Relaxed structures from a DFT study of interstitial Ti in In3AlAs4 (P-43m)

They can include metastable forms and reference structures, such as a clean host or a free molecule. Learned potentials proposed many of the starting structures, and made any amorphous part.

A periodic cell (Al6As24In18Ti, charge +4), relaxed in r2SCAN+rVV10:
49
Lattice="-5.9727 -5.9727 5.9727 -5.9727 5.9727 5.9727 -5.9727 0 -11.9455" pbc="T T T"
As -7.381 1.384 -7.439
In -8.976 -2.769 -5.96
In -8.973 2.801 -5.962
Al -5.985 0.026 -5.929
As -10.485 -4.57 -4.555
As -4.547 1.461 -4.558
As -7.375 -1.399 -4.487
As -10.558 1.381 -4.482
In -11.893 3.094 -3.063
In -3.038 0.007 -2.973
In -12.016 -2.88 -2.894
In -8.927 0.023 -2.948
In -5.879 2.924 -2.886
As -16.457 -1.389 -1.386
As -10.461 -1.431 -1.417
As -4.577 -1.408 -1.43
As -13.426 1.41 -1.391
As -7.417 1.458 -1.403
As -10.566 4.5 -1.337
In -8.927 -2.971 0.048
Ti -14.938 0.018 0.01
Al -11.81 0.014 0.017
Al -5.983 0.01 0.008
Al -0.153 0.013 0.005
In -8.935 2.979 0.057
As -13.432 -1.391 1.411
As -7.388 -1.41 1.444
As -1.507 -1.434 1.44
As -4.542 1.453 1.418
As -10.496 1.445 1.476
As -7.421 4.596 1.455
In -6.076 2.922 2.899
In -6.001 -2.987 2.983
In -8.919 0.006 2.993
In -3.035 0.024 2.972
In -11.934 2.984 3.002
In -14.951 -0.009 3.212
As -7.434 -4.527 4.516
As -10.513 -1.374 4.538
As -4.595 -1.396 4.509
As -13.35 1.464 4.581
As -7.413 1.467 4.576
In -9 -2.994 5.931
In -9.011 3.004 5.938
Al -11.954 -0.007 5.984
Al -5.986 0.026 5.953
As -7.378 -1.472 7.334
As -10.555 1.464 7.383
In -8.961 -0.007 8.762

A periodic cell (Al6As24In18Ti, charge +2, atomic moments summing to 1.5 μB), relaxed in r2SCAN+rVV10:
49
Lattice="-5.9727 -5.9727 5.9727 -5.9727 5.9727 5.9727 -5.9727 0 -11.9455" pbc="T T T"
As -7.406 -1.432 -10.483
In -8.953 0.009 -8.95
As -7.364 1.392 -7.393
As -10.521 4.539 -7.388
In -8.909 -2.829 -5.965
Al -11.922 0.011 -5.968
Al -5.944 0.012 -5.921
In -8.917 2.871 -5.932
As -13.324 -1.453 -4.557
As -10.466 -4.523 -4.516
As -7.341 -1.408 -4.478
As -10.493 1.385 -4.5
As -4.499 1.44 -4.532
In -2.978 -0.002 -2.96
In -11.856 3.037 -3.03
In -11.961 -2.945 -2.904
In -8.909 0.005 -2.938
In -5.85 2.933 -2.882
As -10.466 -1.43 -1.399
As -4.525 -1.421 -1.409
As -7.38 1.445 -1.388
As -13.319 1.468 -1.431
As -10.511 4.522 -1.359
Ti -14.896 -0.007 0.014
Al -11.851 0.007 0.036
Al -5.945 -0.003 0.023
Al -0.071 0.001 0.014
In -8.914 -2.967 0.05
In -8.923 2.983 0.054
As -4.5 1.427 1.427
As -13.32 -1.456 1.497
As -7.358 -1.421 1.464
As -10.476 1.434 1.478
As -7.381 4.568 1.461
In -5.988 2.937 2.933
In -5.955 -2.994 3.01
In -8.902 0.008 3.007
In -11.901 2.977 3.025
In -14.883 -0.023 3.157
As -4.541 -1.406 4.537
As -7.399 -4.528 4.55
As -10.472 -1.386 4.575
As -13.33 1.458 4.599
As -7.369 1.454 4.576
In -8.948 -2.983 5.977
Al -11.918 0.001 6.006
In -8.947 2.997 5.974
As -10.501 1.453 7.412
In -8.911 0.009 8.855

A periodic cell (Al6As24In18Ti), relaxed in r2SCAN+rVV10:
49
Lattice="-5.9727 -5.9727 5.9727 -5.9727 5.9727 5.9727 -5.9727 0 -11.9455" pbc="T T T"
In -8.97 -0.051 -8.945
As -7.381 1.422 -7.493
As -10.46 -1.411 -7.26
Al -5.877 0.07 -6.065
Al -11.949 0.042 -5.951
In -8.989 2.797 -6.008
In -8.964 -3.033 -5.707
As -7.298 -1.321 -4.602
As -10.583 1.46 -4.452
As -4.568 1.516 -4.543
As -10.944 -4.958 -4.286
In -11.937 -2.925 -3.032
In -5.932 -2.907 -3.026
In -3.011 0.049 -3.03
In -8.86 0.072 -3.038
In -11.886 3.185 -2.914
As -10.33 -1.498 -1.526
As -13.184 1.314 -1.485
As -10.302 4.713 -1.499
As -4.513 -1.383 -1.433
As -16.443 -1.339 -1.362
As -7.39 1.473 -1.392
Al -11.756 -0.113 -0.109
Al -0.267 -0.092 0.011
Al -5.956 0.023 0.014
In -9.01 3.002 -0.003
In -8.887 -2.968 0.076
Ti -14.889 0.28 0.195
As -13.343 -1.539 1.239
As -10.525 1.404 1.427
As -7.431 4.54 1.438
As -7.348 -1.393 1.487
As -4.546 1.436 1.48
In -14.582 0.313 2.941
In -8.911 0.053 2.99
In -5.975 3.037 3.001
In -11.941 -2.918 3.053
In -5.932 -2.903 3.106
As -7.441 -4.526 4.505
As -10.472 -1.371 4.567
As -7.388 1.474 4.568
As -13.178 1.558 4.694
In -8.988 -3.025 5.969
In -9.09 2.89 5.954
Al -11.912 -0.031 6.051
As -7.418 -1.441 7.341
As -7.562 4.389 7.396
As -10.58 1.43 7.501
In -8.888 0.026 8.878

A periodic cell (Al6As24In18Ti, atomic moments summing to 1.6 μB), relaxed in r2SCAN+rVV10:
49
Lattice="-5.9727 -5.9727 5.9727 -5.9727 5.9727 5.9727 -5.9727 0 -11.9455" pbc="T T T"
As -7.388 -1.41 -10.509
As -7.416 1.408 -7.396
In -8.94 -2.971 -6.092
Al -11.945 -5.952 -5.967
Al -11.943 0.013 -5.961
Al -5.977 -0.002 -5.966
In -8.971 2.987 -5.997
As -10.47 -4.543 -4.521
As -7.388 -1.454 -4.548
As -10.516 1.441 -4.548
As -4.548 1.404 -4.515
In -12.05 -2.971 -2.992
Ti -8.954 -3.037 -2.994
In -2.957 0.009 -2.973
In -8.959 0.053 -2.979
In -11.953 2.988 -2.995
As -13.364 1.401 -1.463
As -10.535 -1.447 -1.421
As -4.515 -1.411 -1.413
As -7.391 1.447 -1.426
As -10.551 4.497 -1.384
Al -11.948 -0.002 0.005
Al -5.974 0.012 -0.007
In -8.939 2.991 0.022
In -8.969 -2.983 0.096
As -13.346 -1.477 1.398
As -7.391 -1.41 1.435
As -10.493 1.41 1.42
As -4.548 1.44 1.43
As -7.391 4.564 1.428
In -11.924 -2.981 2.994
In -5.974 -2.981 2.983
In -14.945 -0.202 2.979
In -8.948 0.005 2.996
In -2.993 0.004 2.976
In -11.843 2.986 2.993
In -5.97 2.995 2.985
As -10.523 -1.406 4.539
As -4.56 -1.405 4.531
As -13.421 1.406 4.509
As -7.392 1.44 4.543
As -7.396 -4.512 4.552
In -8.987 -2.985 5.959
Al -11.944 0.025 5.97
In -8.929 2.994 5.977
As -7.435 -1.412 7.38
As -10.517 1.466 7.392
In -8.987 0.008 8.941
As -10.523 -1.41 10.519

A periodic cell (Al6As24In18Ti, atomic moments summing to 2.4 μB), relaxed in r2SCAN+rVV10:
49
Lattice="-5.9727 -5.9727 5.9727 -5.9727 5.9727 5.9727 -5.9727 0 -11.9455" pbc="T T T"
In -8.926 0.009 -8.956
As -10.494 -1.394 -7.397
As -7.359 1.428 -7.408
Al -11.904 -5.943 -5.973
In -8.935 -2.912 -5.959
Al -11.925 0.024 -5.969
In -8.935 2.911 -5.961
Al -5.951 0.025 -5.94
As -10.542 -4.497 -4.454
As -7.381 -1.395 -4.514
As -10.517 1.434 -4.508
As -4.516 1.447 -4.518
In -5.954 -2.962 -2.973
In -8.956 0.009 -2.963
In -2.957 0.013 -2.968
In -11.91 3.094 -3.031
In -11.941 -2.884 -2.913
In -5.947 2.938 -2.907
As -13.307 1.474 -1.5
As -10.486 -1.389 -1.365
As -4.527 -1.409 -1.424
As -7.409 1.411 -1.379
As -10.506 4.546 -1.373
In -8.935 -2.966 0.038
Ti -14.9 0.041 0.009
Al -11.943 0.032 0.024
Al -5.955 -0.009 0.019
In -8.944 2.985 0.04
As -1.42 -1.387 1.394
As -4.498 1.416 1.41
As -7.385 4.557 1.441
As -13.331 -1.443 1.497
As -7.38 -1.412 1.462
As -10.515 1.448 1.459
In -5.965 2.937 2.938
In -5.947 -2.963 3.007
In -8.954 0.013 2.998
In -14.916 0.023 3.11
As -7.362 -4.528 4.542
As -4.545 4.524 4.505
As -10.5 -1.413 4.564
As -7.39 1.441 4.552
As -13.339 1.47 4.584
In -8.935 -2.989 5.955
Al -11.93 0.009 5.99
In -8.942 3.004 5.964
As -7.374 -1.431 7.374
As -10.514 1.47 7.39
In -8.938 0.017 8.86

A periodic cell (Al6As24In18Ti, charge -2), relaxed in r2SCAN+rVV10:
49
Lattice="-5.9727 -5.9727 5.9727 -5.9727 5.9727 5.9727 -5.9727 0 -11.9455" pbc="T T T"
As -7.323 1.422 -7.456
As -10.479 -1.389 -7.266
As -10.489 4.403 -7.241
In -8.52 -3.107 -6.348
Al -11.975 -0.006 -5.878
Al -5.928 0.021 -5.948
In -8.968 2.699 -5.871
Al -11.977 5.889 -5.873
As -10.517 -4.536 -4.569
As -7.468 -1.339 -4.579
As -13.365 4.496 -4.453
As -10.717 1.515 -4.338
In -5.999 -2.865 -3.062
In -12.026 -2.838 -3.07
In -9.072 0.007 -2.996
In -2.967 0.052 -3.02
In -5.926 2.972 -2.915
In -12.425 2.826 -2.496
As -13.051 0.066 -1.994
As -4.523 -1.374 -1.476
As -10.404 -1.563 -1.369
As -7.412 1.4 -1.449
As -10.554 4.483 -1.386
Ti -14.814 0.06 -0.172
In -8.782 -3.056 -0.022
Al -5.941 0.038 -0.019
In -8.892 3.02 -0.025
Al -11.838 -0.122 0.089
As -10.466 -4.473 1.413
As -7.434 -1.327 1.411
As -10.517 1.508 1.406
As -4.466 1.452 1.357
As -7.36 4.584 1.41
As -13.433 -1.463 1.505
In -5.892 3.001 2.912
In -5.991 -2.775 3.018
In -3.016 -0.017 3.009
In -8.982 0.105 2.981
In -15.068 0.007 3.084
As -13.284 1.397 4.436
As -7.273 -4.598 4.467
As -10.44 -1.434 4.536
As -7.338 1.467 4.506
In -8.785 -3.01 5.903
Al -11.915 -0.014 5.91
In -8.855 3.085 5.895
As -10.665 1.68 7.182
As -7.616 -1.288 7.442
In -9.654 0.845 9.367

A periodic cell (Al6As24In18Ti, charge -2, atomic moments summing to 1.4 μB), relaxed in r2SCAN+rVV10:
49
Lattice="-5.9727 -5.9727 5.9727 -5.9727 5.9727 5.9727 -5.9727 0 -11.9455" pbc="T T T"
As -7.333 1.427 -7.455
As -10.569 -1.297 -7.345
As -10.469 4.479 -7.342
In -8.651 -2.947 -6.495
Al -5.973 0.005 -5.929
In -8.984 2.771 -5.925
Al -11.927 5.908 -5.91
Al -12.003 0.007 -5.837
As -10.461 -4.501 -4.587
As -7.504 -1.372 -4.573
As -4.5 1.451 -4.553
As -13.361 4.522 -4.481
As -10.688 1.541 -4.381
In -6.049 -2.915 -3.051
In -11.985 -2.847 -3.044
In -9.074 0.013 -3.001
In -2.966 0.011 -3.007
In -5.928 2.916 -2.918
In -12.389 2.887 -2.535
As -12.873 0.238 -1.99
As -4.581 -1.381 -1.481
As -7.439 1.394 -1.429
As -10.568 4.49 -1.373
As -10.402 -1.546 -1.345
Ti -14.655 0.207 -0.148
In -8.814 -3.083 -0.021
Al -5.97 0.032 0.001
In -8.92 3.002 0.001
Al -11.826 -0.114 0.17
As -7.435 -1.376 1.416
As -4.494 1.466 1.355
As -7.354 4.542 1.443
As -13.407 -1.545 1.513
As -10.493 1.489 1.471
In -5.99 -2.846 3.008
In -15.04 -0.042 3.039
In -3.013 0.019 2.975
In -8.96 0.052 3.011
In -5.913 2.949 2.979
As -7.305 -4.599 4.488
As -10.458 -1.464 4.536
As -13.311 1.347 4.467
As -7.386 1.449 4.567
In -8.801 -2.994 5.924
Al -11.922 -0.051 5.926
In -8.908 3.107 5.894
As -10.658 1.635 7.185
As -7.609 -1.311 7.479
In -9.507 0.749 9.281

A periodic cell (Al6As24In18Ti, charge -4), relaxed in r2SCAN+rVV10:
49
Lattice="-5.9727 -5.9727 5.9727 -5.9727 5.9727 5.9727 -5.9727 0 -11.9455" pbc="T T T"
Al -6.084 0.136 -11.685
As -7.464 1.354 -7.454
As -10.692 4.336 -6.716
In -9.048 -2.996 -5.962
Al -5.902 0.084 -5.991
In -9.002 2.624 -5.632
As -7.333 -1.456 -4.646
As -10.485 -4.544 -4.382
As -4.735 1.591 -4.384
As -13.314 4.432 -4.4
As -10.677 1.24 -4.279
In -3.065 0.059 -3.057
In -8.791 -0.077 -2.973
In -11.966 -2.891 -2.884
In -5.964 -2.947 -2.943
In -11.824 2.992 -2.591
As -13.783 1.383 -1.817
As -7.444 -4.483 -1.438
As -4.486 -1.422 -1.401
As -10.443 -1.321 -1.428
As -7.343 1.456 -1.406
As -10.321 4.786 -1.425
Al -11.982 0.432 -0.274
In -9.069 -3.031 0.047
Ti -14.795 -0.165 -0.005
Al -5.993 -0.047 -0.001
In -8.954 3.048 -0.023
As -12.876 -1.835 0.215
As -7.451 -1.441 1.439
As -4.522 1.338 1.387
As -10.514 1.504 1.431
As -7.425 4.656 1.37
In -14.318 -0.37 2.776
In -5.641 3.312 2.796
In -5.973 -2.979 2.98
In -12.345 -2.53 2.975
In -3.021 -0.124 2.976
In -8.921 0.062 3.037
As -7.24 1.586 4.404
As -7.391 -4.592 4.515
As -10.48 -1.369 4.591
As -4.633 -1.403 4.6
In -8.935 -3.015 5.952
Al -11.934 0.135 5.952
Al -6.075 0.055 5.989
In -8.843 2.954 5.975
As -7.419 -1.433 7.414
As -10.477 1.471 7.411
In -9.516 -0.588 8.856

A periodic cell (Al6As24In18Ti, charge -4, atomic moments summing to 1.2 μB), relaxed in r2SCAN+rVV10:
49
Lattice="-5.9727 -5.9727 5.9727 -5.9727 5.9727 5.9727 -5.9727 0 -11.9455" pbc="T T T"
In -8.977 0.017 -8.855
As -7.487 1.501 -7.314
As -10.591 4.188 -6.635
Al -5.93 0.057 -6.059
In -9.093 -2.902 -5.878
Al -11.967 -5.876 -5.846
In -8.833 2.718 -5.016
As -7.351 -1.402 -4.617
As -10.438 -4.606 -4.387
As -4.722 1.514 -4.432
As -10.838 1.162 -4.285
In -8.784 0.038 -2.978
In -3.063 0.021 -3.048
In -11.957 3.166 -2.997
In -11.973 -2.919 -2.946
In -6.029 -2.948 -2.934
As -10.403 -1.334 -1.462
As -13.498 1.625 -1.524
As -10.425 4.663 -1.522
As -4.54 -1.432 -1.397
As -7.315 1.427 -1.316
Al -11.812 0.437 -0.181
Ti -14.746 -0.157 -0.12
In -9.069 -3.052 0.037
As -12.853 -1.727 -0.032
In -8.98 3.024 -0.047
Al -6.001 -0.085 0.084
As -1.535 -1.362 1.431
As -7.443 4.623 1.362
As -7.466 -1.494 1.465
As -4.569 1.349 1.451
As -10.455 1.528 1.525
In -14.337 -0.448 2.731
In -12.428 -2.697 2.847
In -5.562 3.418 2.813
In -5.951 -3.023 2.949
In -8.915 0.012 3.088
As -7.247 1.598 4.369
As -7.386 -4.596 4.49
As -10.567 -1.454 4.51
As -13.442 1.433 4.523
As -4.647 -1.406 4.57
In -9.015 -3.076 5.918
Al -6.153 0.023 5.927
Al -11.938 0.081 5.935
In -8.898 2.927 5.918
As -7.484 -1.492 7.345
As -10.447 1.404 7.405
In -9.325 -0.477 8.996

A periodic cell (Al6As24In18Ti, charge -3, atomic moments summing to 0.7 μB), relaxed in r2SCAN+rVV10:
49
Lattice="-5.9727 -5.9727 5.9727 -5.9727 5.9727 5.9727 -5.9727 0 -11.9455" pbc="T T T"
As -7.349 1.444 -7.46
As -10.478 -1.375 -7.268
As -10.546 4.382 -7.204
In -8.494 -3.067 -6.342
Al -5.936 0.041 -5.971
Al -11.969 -0.017 -5.868
In -8.982 2.73 -5.854
Al -12.001 5.898 -5.866
As -10.578 -4.535 -4.556
As -7.45 -1.297 -4.569
As -13.389 4.489 -4.484
As -10.718 1.511 -4.336
In -6.007 -2.878 -3.079
In -12.03 -2.814 -3.054
In -9.067 0.012 -2.983
In -2.959 0.034 -3.024
In -5.945 2.922 -2.939
In -12.421 2.873 -2.497
As -13.008 0.134 -1.976
As -4.548 -1.367 -1.484
As -7.429 1.402 -1.418
As -10.533 4.526 -1.41
As -10.396 -1.56 -1.348
Ti -14.788 0.158 -0.164
In -8.773 -3.052 -0.017
Al -5.938 0.058 0
In -8.916 3.04 -0.022
Al -11.838 -0.097 0.109
As -10.454 -4.488 1.402
As -7.385 -1.359 1.425
As -10.48 1.499 1.431
As -4.465 1.473 1.38
As -7.351 4.574 1.412
As -13.397 -1.52 1.5
In -5.939 -2.834 3.028
In -15.02 -0.006 2.998
In -3.011 -0.033 3.004
In -8.941 0.069 2.992
In -5.894 3.009 2.953
As -13.299 1.397 4.417
As -7.299 -4.592 4.468
As -10.46 -1.454 4.506
As -7.351 1.455 4.533
In -8.807 -2.997 5.896
Al -11.937 -0.028 5.87
In -8.901 3.073 5.887
As -10.665 1.612 7.16
As -7.613 -1.301 7.419
In -9.646 0.763 9.35

A periodic cell (Al6As24In18Ti, charge -3, atomic moments summing to 2.1 μB), relaxed in r2SCAN+rVV10:
49
Lattice="-5.9727 -5.9727 5.9727 -5.9727 5.9727 5.9727 -5.9727 0 -11.9455" pbc="T T T"
As -7.394 -1.417 -10.485
In -8.94 0.055 -8.948
As -7.444 1.508 -7.382
In -9.289 -2.99 -5.984
Al -6.054 -0.034 -5.988
Al -11.884 -5.918 -5.902
In -9.088 2.983 -5.923
As -7.486 -1.495 -4.614
As -4.488 1.395 -4.63
As -10.592 1.382 -4.488
As -10.32 -4.847 -4.374
In -11.913 -3.174 -3.18
In -6.006 2.914 -3.067
In -8.859 -0.006 -2.964
In -2.892 0.08 -2.964
In -12.015 2.939 -2.899
As -10.399 -1.694 -1.693
As -10.632 4.64 -1.519
As -13.395 1.332 -1.319
As -7.582 1.628 -1.324
As -4.471 -1.052 -1.202
Al -11.899 -0.455 -0.303
In -8.791 -3.147 -0.206
Al -6.091 0.198 0.058
In -9.445 3.138 0.354
As -10.763 0.992 1.198
As -13.421 -1.43 1.324
As -7.455 -1.424 1.348
As -7.396 4.615 1.367
As -4.605 1.52 1.536
Ti -13.454 1.426 1.6
In -11.246 3.544 2.662
In -6.011 -2.936 2.915
In -9.074 -0.048 2.89
In -6.078 3.08 3.023
In -14.024 -0.722 3.964
As -12.865 1.823 4.241
As -10.523 -1.495 4.507
As -4.647 -1.33 4.487
As -7.557 1.466 4.506
As -7.327 -4.466 4.597
As -4.606 4.573 4.57
Al -11.959 0.063 5.803
In -9 -2.994 5.989
Al -6.1 0.061 5.974
In -9.038 3.093 5.997
As -7.442 -1.436 7.421
As -10.534 1.438 7.384
In -8.998 0.022 8.996

A periodic cell (Al6As24In18Ti, charge -1, atomic moments summing to 0.8 μB), relaxed in r2SCAN+rVV10:
49
Lattice="-5.9727 -5.9727 5.9727 -5.9727 5.9727 5.9727 -5.9727 0 -11.9455" pbc="T T T"
In -8.963 -0.075 -8.941
As -7.398 1.419 -7.489
As -10.43 -1.443 -7.24
Al -5.86 0.073 -6.096
Al -11.94 0.021 -5.959
In -8.999 2.8 -6.003
In -8.913 -3.074 -5.628
As -7.255 -1.297 -4.606
As -4.561 1.507 -4.554
As -10.58 1.45 -4.454
As -11.026 -5.05 -4.266
In -11.935 -2.965 -3.055
In -3.021 0.033 -3.054
In -5.928 -2.896 -3.005
In -14.853 0.04 -3.028
In -8.85 0.06 -3.049
In -11.877 3.194 -2.924
As -10.358 -1.48 -1.549
As -13.222 1.368 -1.503
As -10.273 4.749 -1.547
As -16.462 -1.36 -1.366
As -4.496 -1.385 -1.414
As -7.398 1.468 -1.387
As -7.177 -4.369 -1.195
Al -11.821 -0.084 -0.131
Al -0.289 -0.07 -0.05
Al -5.954 0.026 0.013
In -9.042 3.016 -0.022
In -8.918 -2.926 0.08
Ti -14.917 0.237 0.3
As -13.281 -1.583 1.212
As -10.551 1.412 1.418
As -7.434 4.512 1.442
As -7.355 -1.37 1.494
As -4.528 1.423 1.47
In -14.475 0.432 2.917
In -11.951 -2.938 3.041
In -8.935 0.068 2.989
In -5.951 3.019 2.998
In -5.925 -2.885 3.1
As -7.472 -4.506 4.457
As -10.492 -1.375 4.564
As -7.386 1.464 4.565
In -8.982 -3.012 5.966
In -9.083 2.868 5.975
Al -11.914 -0.039 6.075
As -7.421 -1.437 7.351
As -7.556 4.394 7.373
As -10.579 1.414 7.518

A periodic cell (Al6As24In18Ti, charge -1, atomic moments summing to 1.9 μB), relaxed in r2SCAN+rVV10:
49
Lattice="-5.9727 -5.9727 5.9727 -5.9727 5.9727 5.9727 -5.9727 0 -11.9455" pbc="T T T"
As -7.411 1.364 -7.477
As -10.445 -1.467 -7.277
Al -5.897 0.041 -6.047
In -8.968 2.841 -6.021
Al -11.929 -0.015 -5.941
In -8.872 -3.003 -5.752
As -10.845 -4.624 -4.634
As -13.358 -1.462 -4.551
As -7.27 -1.344 -4.536
As -10.543 1.437 -4.494
As -4.594 1.499 -4.541
In -3.063 0.016 -3.057
In -11.937 -2.984 -2.955
In -14.857 0.001 -3.016
In -8.885 0.038 -3.025
In -11.824 3.171 -2.967
In -5.952 -2.97 -2.947
In -5.979 3.012 -2.866
As -10.405 -1.442 -1.492
As -13.259 1.463 -1.518
As -10.313 4.73 -1.513
As -16.491 -1.352 -1.354
As -4.517 -1.405 -1.403
As -7.418 1.434 -1.362
As -7.291 -4.434 -1.231
Al -11.871 -0.049 -0.08
Al -5.964 0.008 0.036
Al -0.273 -0.02 -0.042
In -9.001 3.032 -0.004
In -8.941 -2.924 0.099
Ti -14.784 0.146 0.21
As -13.224 -1.638 1.249
As -10.54 1.436 1.417
As -7.354 -1.396 1.512
As -4.539 1.438 1.461
As -7.417 4.538 1.453
In -14.614 0.311 2.895
In -3.027 -0.077 2.986
In -8.938 0.066 2.989
In -5.956 3.018 3.013
In -5.933 -2.953 3.087
As -7.519 -4.52 4.452
As -10.488 -1.363 4.581
As -7.37 1.441 4.578
In -8.973 -2.988 5.979
In -9.02 2.91 5.979
Al -11.92 -0.003 6.063
As -7.495 4.447 7.401
As -10.532 1.42 7.492

A periodic cell (Al6As24In18Ti, charge +1, atomic moments summing to 2 μB), relaxed in r2SCAN+rVV10:
49
Lattice="-5.9727 -5.9727 5.9727 -5.9727 5.9727 5.9727 -5.9727 0 -11.9455" pbc="T T T"
As -7.392 -1.42 -10.513
In -8.944 -0.005 -8.956
As -10.509 -1.404 -7.401
As -7.358 1.38 -7.4
As -10.514 4.491 -7.389
Al -11.953 -5.958 -5.953
Al -11.925 0.007 -5.96
In -8.921 -2.85 -5.948
Al -5.936 0.008 -5.927
In -8.922 2.851 -5.948
As -10.52 -4.488 -4.505
As -13.324 -1.448 -4.536
As -7.346 -1.404 -4.482
As -10.495 1.384 -4.496
As -4.517 1.448 -4.513
In -2.974 0.005 -2.96
In -11.875 3.041 -3.037
In -11.942 -2.938 -2.886
In -8.917 -0.001 -2.935
In -5.885 2.961 -2.87
As -10.469 -1.416 -1.375
As -4.519 -1.425 -1.407
As -7.38 1.429 -1.377
As -13.302 1.495 -1.422
As -10.504 4.531 -1.381
In -8.924 -2.978 0.05
Ti -14.894 0.007 0.021
Al -11.889 0.015 0.038
Al -5.942 -0.01 0.029
In -8.932 2.983 0.038
As -4.501 1.429 1.431
As -7.394 4.576 1.438
As -13.319 -1.491 1.478
As -7.361 -1.43 1.463
As -10.479 1.434 1.474
In -5.99 2.963 2.928
In -5.945 -2.993 3.01
In -8.905 0.007 3.008
In -11.903 2.982 3.019
In -14.898 -0.002 3.1
As -7.378 -4.539 4.55
As -10.457 -1.392 4.588
As -7.363 1.448 4.565
As -13.338 1.452 4.584
In -8.924 -2.99 5.985
Al -11.913 0.01 6.002
In -8.934 2.992 5.973
As -10.485 1.45 7.417
In -8.921 -0.004 8.901

A periodic cell (Al6As24In18Ti, charge +3, atomic moments summing to 0.8 μB), relaxed in r2SCAN+rVV10:
49
Lattice="-5.9727 -5.9727 5.9727 -5.9727 5.9727 5.9727 -5.9727 0 -11.9455" pbc="T T T"
As -7.385 1.395 -7.431
In -8.97 -2.802 -5.966
In -8.97 2.829 -5.958
Al -5.982 0.021 -5.937
As -4.547 1.456 -4.551
As -10.521 -4.538 -4.532
As -7.379 -1.401 -4.497
As -10.554 1.39 -4.491
In -11.911 3.082 -3.055
In -8.936 0.017 -2.953
In -3.028 0.007 -2.975
In -11.996 -2.892 -2.901
In -5.902 2.934 -2.9
As -16.491 -1.415 -1.413
As -10.473 -1.419 -1.409
As -4.568 -1.412 -1.427
As -13.381 1.441 -1.419
As -7.418 1.448 -1.403
As -10.557 4.51 -1.358
In -8.939 -2.973 0.036
Ti -14.94 0.016 0.008
Al -11.849 0.021 0.017
Al -5.985 0.003 0.008
Al -0.12 0.018 0.004
In -8.943 2.982 0.046
As -13.394 -1.418 1.438
As -7.399 -1.414 1.444
As -1.496 -1.42 1.433
As -4.542 1.442 1.417
As -10.499 1.444 1.468
As -7.418 4.584 1.452
In -6.052 2.93 2.914
In -6.002 -2.985 2.986
In -8.932 0.008 2.996
In -3.029 0.019 2.977
In -11.934 2.986 3.001
In -14.947 -0.005 3.173
As -7.434 -4.527 4.523
As -10.516 -1.386 4.544
As -4.591 -1.398 4.518
As -13.355 1.46 4.576
As -7.413 1.46 4.57
In -8.994 -2.992 5.943
In -8.999 3.003 5.95
Al -11.955 -0.005 5.984
Al -5.989 0.021 5.961
As -7.387 -1.463 7.355
As -10.552 1.461 7.388
In -8.961 0.005 8.798

A periodic cell (Al6As24In18Ti, charge +2, atomic moments summing to 1.6 μB), relaxed in r2SCAN+rVV10:
49
Lattice="-5.9727 -5.9727 5.9727 -5.9727 5.9727 5.9727 -5.9727 0 -11.9455" pbc="T T T"
As -7.418 1.465 -7.362
As -10.526 -1.368 -7.338
In -8.996 -2.993 -5.974
Al -5.945 0.052 -5.976
Al -11.933 -5.897 -5.949
Al -11.97 0.031 -5.883
In -8.98 2.982 -5.893
As -7.285 -1.525 -4.634
As -10.523 -4.499 -4.476
As -13.397 -1.413 -4.506
As -4.563 1.472 -4.506
As -10.53 1.449 -4.379
In -8.821 -0.202 -3.134
In -12.132 3.19 -3.059
In -14.929 -0.011 -2.951
In -11.978 -2.933 -2.945
In -3.019 0.085 -2.906
In -5.998 2.988 -2.907
As -10.504 -1.365 -1.396
As -4.588 -1.375 -1.405
As -13.335 1.435 -1.397
As -7.556 1.448 -1.4
Ti -10.431 1.514 -1.449
As -10.501 4.529 -1.399
As -16.47 -1.4 -1.343
Al -6.045 0.03 0.035
In -8.953 -2.941 0.068
Al -12.021 -0.065 0.13
In -8.82 3.224 0.221
As -1.542 -1.288 1.378
As -10.467 1.443 1.423
As -4.6 1.481 1.436
As -13.419 -1.45 1.528
As -7.395 -1.414 1.484
As -7.293 4.692 1.601
In -5.966 -2.94 3.048
In -14.933 0.047 3.03
In -8.935 -0.01 3.038
In -3.055 0.084 3.03
In -11.913 2.969 3.032
In -5.941 2.996 3.087
As -7.407 -4.477 4.592
As -10.542 -1.394 4.584
As -13.387 1.466 4.591
As -7.415 1.463 4.607
In -8.983 -2.948 6.01
Al -11.909 0.082 6.014
In -9.012 3.015 5.982
As -10.495 1.482 7.482

A periodic cell (Al6As24In18Ti, charge +1, atomic moments summing to 2.2 μB), relaxed in r2SCAN+rVV10:
49
Lattice="-5.9727 -5.9727 5.9727 -5.9727 5.9727 5.9727 -5.9727 0 -11.9455" pbc="T T T"
Al -5.986 0.009 -11.887
As -7.408 -1.43 -10.489
In -8.937 -0.008 -8.931
As -7.374 1.419 -7.367
As -10.486 -1.41 -7.338
Al -11.923 0.049 -5.955
In -8.982 2.962 -5.973
In -8.969 -3.007 -5.912
Al -6.045 -0.064 -5.852
As -10.54 -4.538 -4.453
As -7.437 -1.468 -4.453
As -10.512 1.445 -4.485
As -4.517 1.421 -4.538
In -12.104 -2.838 -3.087
In -2.963 -0.007 -2.961
In -11.951 3.021 -2.951
In -5.944 2.96 -2.957
In -5.969 -3.001 -2.929
In -8.968 0.003 -2.931
In -14.972 0.058 -2.938
Ti -10.451 -4.456 -1.445
As -10.513 -1.471 -1.397
As -16.492 -1.402 -1.385
As -4.545 -1.41 -1.404
As -13.371 1.447 -1.396
As -7.402 1.442 -1.397
As -10.519 4.587 -1.384
Al -11.918 0.017 0
Al -5.936 0.049 0.024
In -8.944 3.016 0.036
In -8.802 -2.833 0.179
As -13.296 -1.506 1.37
As -10.516 1.451 1.447
As -4.517 1.455 1.482
As -7.386 4.546 1.468
As -7.31 -1.318 1.567
In -14.81 -0.137 2.881
In -8.982 0.06 3.049
In -5.959 3.009 3.023
In -5.933 -2.981 3.067
As -7.401 -4.529 4.581
As -10.543 -1.401 4.56
As -13.428 1.43 4.579
As -7.397 1.472 4.579
In -8.996 -2.982 5.963
Al -11.977 0.014 6.008
In -8.967 3.008 6.003
As -7.501 -1.321 7.348
As -10.539 1.46 7.42
